Relaxed point defects in PtSi (Pnma)

Each is one defect in a periodic cell, named by the atoms that it adds and removes. Nearby atoms may have rearranged, and its site needn't be the most stable one. Unless it was free, the lattice is the bulk crystal's, which may come from another functional.

One interstitial H atom (HPt8Si8), relaxed in r2SCAN with the lattice free:
17
Lattice="11.4695 0.1436 0.0092 -17.1571 3.4623 -0.0094 -17.1993 -0.2082 5.8713" pbc="T T T"
H -0.86 2.077 0.008
Si -9.554 2.44 0.472
Si -3.863 2.52 0.471
Pt -5.816 1.075 1.161
Pt -0.103 1.117 1.199
Pt -2.986 0.584 1.803
Pt 2.778 0.663 1.776
Si -18.199 2.657 2.5
Si -12.44 2.765 2.524
Si -10.461 0.948 3.404
Si -4.797 0.973 3.429
Pt -14.315 2.282 4.039
Pt -20.023 2.234 4.069
Pt -17.075 2.841 4.75
Pt -22.898 2.7 4.767
Si -7.752 0.53 5.397
Si -13.363 0.589 5.399
